Relaxed structures: Fm-3m CaO(100) on P-4m2 Ga2AsP(001) [zincblende (100)]

5 cells of CaO(100) on 4 of Ga2AsP(001), with [031] along [010]; the film is strained by +3.2% and +3.2% in the plane and −1.3% along its normal. The learned potential PET-MAD placed the film on the substrate, for up to three pairs of terminations. DFT then relaxed up to 6 Å on each side of the interface, with the rest of the substrate held and the rest of the film rigid, and the same atoms of each slab alone.

The strained slab of Fm-3m CaO(100) alone (40 Ca and 40 O atoms), relaxed in r2SCAN+rVV10:
80
Lattice="0 7.8245 0 -7.8245 0 0 0 0 30.24" pbc="T T F"
O -3.13 0.4 6.916
Ca -5.476 1.183 6.9
O 0 1.965 6.916
Ca -2.346 2.748 6.9
O -4.695 3.53 6.916
Ca -7.04 4.312 6.9
O -1.565 5.095 6.916
Ca -3.911 5.877 6.9
O -6.26 6.66 6.916
Ca -0.781 7.442 6.9
Ca -3.129 0.4 9.219
O -5.477 1.183 9.208
Ca -7.823 1.965 9.219
O -2.347 2.748 9.208
Ca -4.694 3.53 9.219
O -7.042 4.313 9.208
Ca -1.564 5.095 9.219
O -3.912 5.878 9.208
Ca -6.258 6.66 9.219
O -0.782 7.443 9.208
O -3.129 0.401 11.572
Ca -5.476 1.184 11.572
O -7.824 1.966 11.572
Ca -2.346 2.749 11.572
O -4.694 3.531 11.572
Ca -7.041 4.314 11.572
O -1.564 5.096 11.572
Ca -3.911 5.878 11.572
O -6.259 6.661 11.572
Ca -0.782 7.443 11.572
Ca -3.129 0.401 13.938
O -5.476 1.184 13.938
Ca -7.824 1.966 13.938
O -2.346 2.749 13.938
Ca -4.694 3.531 13.938
O -7.041 4.314 13.938
Ca -1.564 5.096 13.938
O -3.911 5.878 13.938
Ca -6.259 6.661 13.938
O -0.782 7.443 13.938
O -3.129 0.401 16.303
Ca -5.476 1.184 16.303
O -7.824 1.966 16.303
Ca -2.346 2.749 16.303
O -4.694 3.531 16.303
Ca -7.041 4.314 16.303
O -1.564 5.096 16.303
Ca -3.911 5.878 16.303
O -6.259 6.661 16.303
Ca -0.782 7.443 16.303
Ca -3.129 0.401 18.669
O -5.476 1.184 18.669
Ca -7.824 1.966 18.669
O -2.346 2.749 18.669
Ca -4.694 3.531 18.669
O -7.041 4.314 18.669
Ca -1.564 5.096 18.669
O -3.911 5.878 18.669
Ca -6.259 6.661 18.669
O -0.782 7.443 18.669
O -3.132 0.4 21.024
Ca -5.474 1.184 21.029
O -0.002 1.965 21.024
Ca -2.344 2.749 21.029
O -4.697 3.53 21.024
Ca -7.038 4.314 21.029
O -1.567 5.095 21.024
Ca -3.909 5.878 21.029
O -6.262 6.66 21.024
Ca -0.779 7.443 21.029
Ca -3.127 0.399 23.349
O -5.478 1.18 23.328
Ca -7.822 1.964 23.349
O -2.348 2.745 23.328
Ca -4.692 3.529 23.349
O -7.043 4.31 23.328
Ca -1.563 5.093 23.349
O -3.913 5.875 23.328
Ca -6.257 6.658 23.349
O -0.783 7.44 23.328

The interface (16 As, 40 Ca, 32 Ga, 40 O and 16 P atoms), relaxed in r2SCAN+rVV10:
144
Lattice="0 7.8245 0 -7.8245 0 0 0 0 53.76" pbc="T T F"
Ga -3.915 1.956 7.325
Ga -0.003 5.868 7.325
P -6.097 1.96 7.441
P -1.734 1.958 7.439
P -5.646 5.87 7.439
P -2.185 5.872 7.441
Ga -5.87 0.002 8.867
Ga -1.961 0.001 8.87
Ga -5.873 3.914 8.87
Ga -1.958 3.914 8.867
As -0.003 0.003 10.33
As -3.916 3.915 10.33
As -0.002 3.91 10.332
As -3.914 7.822 10.332
Ga -3.912 1.956 11.755
Ga 0 1.956 11.755
Ga -3.912 5.868 11.755
Ga 0 5.868 11.755
P -5.868 1.956 13.097
P -1.956 1.956 13.097
P -5.868 5.868 13.097
P -1.956 5.868 13.097
Ga -5.868 0 14.438
Ga -1.956 0 14.438
Ga -5.868 3.912 14.438
Ga -1.956 3.912 14.438
As -3.912 0 15.877
As 0 0 15.877
As -3.912 3.912 15.877
As 0 3.912 15.877
Ga -3.912 1.956 17.316
Ga 0 1.956 17.316
Ga -3.912 5.868 17.316
Ga 0 5.868 17.316
P -5.868 1.956 18.658
P -1.956 1.956 18.658
P -5.868 5.868 18.658
P -1.956 5.868 18.658
Ga -5.868 0 19.999
Ga -1.956 0 19.999
Ga -5.868 3.912 19.999
Ga -1.956 3.912 19.999
As -3.912 0 21.438
As 0 0 21.438
As -3.912 3.912 21.438
As 0 3.912 21.438
Ga -3.882 1.958 22.882
Ga -0.032 1.968 22.871
Ga -3.876 5.858 22.872
Ga -0.029 5.867 22.882
P -5.878 1.982 24.143
P -5.856 5.85 24.143
P -1.948 1.983 24.288
P -1.96 5.841 24.292
Ga -5.862 0.005 25.408
Ga -5.869 3.918 25.505
Ga -1.947 0.002 25.608
Ga -1.957 3.911 25.739
As -3.99 0.393 26.966
As -7.726 7.449 26.972
As -4.054 3.826 27.165
As -7.69 4.017 27.161
Ga -7.082 1.75 27.827
Ga -4.64 6.102 27.829
O -6.648 1.657 29.725
O -5.059 6.218 29.727
Ca -4.124 0.904 29.89
Ca -5.856 3.942 29.89
Ca -7.572 6.991 29.9
Ca -1.268 2.463 30.013
Ca -2.605 5.434 30.011
O -1.939 0.034 30.104
O -3.44 3.138 30.183
O -0.43 4.755 30.185
Ca -1.939 0.035 32.336
O -4.339 0.79 32.28
Ca -6.634 1.58 32.295
O -1.107 2.363 32.331
O -5.85 3.944 32.281
O -2.768 5.531 32.33
Ca -5.065 6.311 32.292
O -7.36 7.102 32.284
Ca -3.536 3.179 32.37
Ca -0.341 4.714 32.372
O -1.938 0.034 34.677
Ca -4.285 0.816 34.677
O -6.632 1.599 34.677
Ca -1.155 2.381 34.677
O -3.503 3.164 34.677
Ca -5.85 3.946 34.677
O -0.373 4.729 34.677
Ca -2.72 5.511 34.677
O -5.067 6.294 34.677
Ca -7.415 7.076 34.677
Ca -1.938 0.034 37.043
O -4.285 0.816 37.043
Ca -6.632 1.599 37.043
O -1.155 2.381 37.043
Ca -3.503 3.164 37.043
O -5.85 3.946 37.043
Ca -0.373 4.729 37.043
O -2.72 5.511 37.043
Ca -5.067 6.294 37.043
O -7.415 7.076 37.043
O -1.938 0.034 39.408
Ca -4.285 0.816 39.408
O -6.632 1.599 39.408
Ca -1.155 2.381 39.408
O -3.503 3.164 39.408
Ca -5.85 3.946 39.408
O -0.373 4.729 39.408
Ca -2.72 5.511 39.408
O -5.067 6.294 39.408
Ca -7.415 7.076 39.408
Ca -1.938 0.034 41.774
O -4.285 0.816 41.774
Ca -6.632 1.599 41.774
O -1.155 2.381 41.774
Ca -3.503 3.164 41.774
O -5.85 3.946 41.774
Ca -0.373 4.729 41.774
O -2.72 5.511 41.774
Ca -5.067 6.294 41.774
O -7.415 7.076 41.774
O -1.941 0.033 44.129
Ca -4.282 0.817 44.134
O -6.635 1.598 44.129
Ca -1.153 2.381 44.134
O -3.506 3.163 44.129
Ca -5.847 3.946 44.134
O -0.376 4.728 44.129
Ca -2.717 5.511 44.134
O -5.07 6.293 44.129
Ca -7.412 7.076 44.134
O -4.287 0.813 46.433
O -1.157 2.378 46.433
O -5.852 3.943 46.433
O -2.722 5.508 46.433
O -7.417 7.073 46.433
Ca -1.936 0.032 46.454
Ca -6.631 1.596 46.454
Ca -3.501 3.161 46.454
Ca -0.371 4.726 46.454
Ca -5.066 6.291 46.454
